Relaxed structures from a DFT study of atomic I adsorbed on Mo/Si-terminated tetragonal MoSi2(110)

They can include metastable forms and reference structures, such as a clean host or a free molecule. Learned potentials proposed many of the starting structures, and made any amorphous part.

A slab (IMo28Si56), relaxed in rev-vdW-DF2 with the first 42 atoms held:
85
Lattice="12.0174 0 0 -6.0044 10.4182 0 0 0 22.5" pbc="T T F"
Si 10.746 0.245 6
Mo 8.155 0.744 6
Si 5.564 1.243 6
Si 3.021 1.733 6
Mo 0.43 2.232 6
Si 9.857 2.732 6
Si 7.314 3.222 6
Mo 4.723 3.721 6
Si 2.132 4.22 6
Si -0.411 4.71 6
Mo -3.002 5.209 6
Si 6.424 5.708 6
Si 3.881 6.198 6
Mo 1.29 6.697 6
Si -1.301 7.197 6
Si -3.844 7.686 6
Mo 5.583 8.186 6
Si 2.992 8.685 6
Si 0.449 9.175 6
Mo -2.142 9.674 6
Si -4.733 10.173 6
Mo 0 0 8.274
Si 9.426 0.499 8.274
Si 6.884 0.989 8.274
Mo 4.293 1.488 8.274
Si 1.702 1.988 8.274
Si -0.841 2.477 8.274
Mo 8.585 2.977 8.274
Si 5.994 3.476 8.274
Si 3.451 3.966 8.274
Mo 0.86 4.465 8.274
Si -1.731 4.964 8.274
Si 7.744 5.454 8.274
Mo 5.153 5.953 8.274
Si 2.562 6.452 8.274
Si 0.019 6.942 8.274
Mo -2.572 7.441 8.274
Si 6.854 7.941 8.274
Si 4.312 8.431 8.274
Mo 1.721 8.93 8.274
Si -0.871 9.429 8.274
Si -3.413 9.919 8.274
Mo 8.154 0.742 10.516
Mo 0.429 2.231 10.515
Mo 4.722 3.721 10.516
Mo -3 5.221 10.528
Mo 1.291 6.696 10.52
Mo 5.581 8.185 10.52
Mo -2.146 9.66 10.528
Si 10.744 0.244 10.569
Si 5.564 1.243 10.565
Si 3.02 1.734 10.564
Si 9.856 2.729 10.565
Si 7.312 3.22 10.565
Si 2.132 4.219 10.569
Si -0.411 4.709 10.564
Si 6.421 5.707 10.565
Si 3.879 6.196 10.572
Si -1.299 7.196 10.585
Si -3.846 7.686 10.584
Si 2.992 8.685 10.572
Si 0.451 9.174 10.564
Si -4.735 10.172 10.564
Mo 4.289 1.481 12.713
Mo 8.586 2.981 12.713
Mo 0.854 4.463 12.718
Mo 5.154 5.945 12.72
Mo 1.717 8.934 12.72
Mo -6.001 10.416 12.717
Si 9.404 0.497 12.823
Si 6.906 0.989 12.829
Si 1.68 1.99 12.825
Si -0.822 2.472 12.825
Si 5.97 3.473 12.828
Si 3.472 3.965 12.824
Si -1.75 4.928 12.816
Si 7.75 5.419 12.814
Si 2.532 6.456 12.842
Si 0.059 6.939 12.822
Mo -2.573 7.44 12.815
Si 6.813 7.941 12.822
Si 4.339 8.424 12.842
Si -0.879 9.46 12.812
Si -3.397 9.951 12.815
I -2.57 7.448 15.581
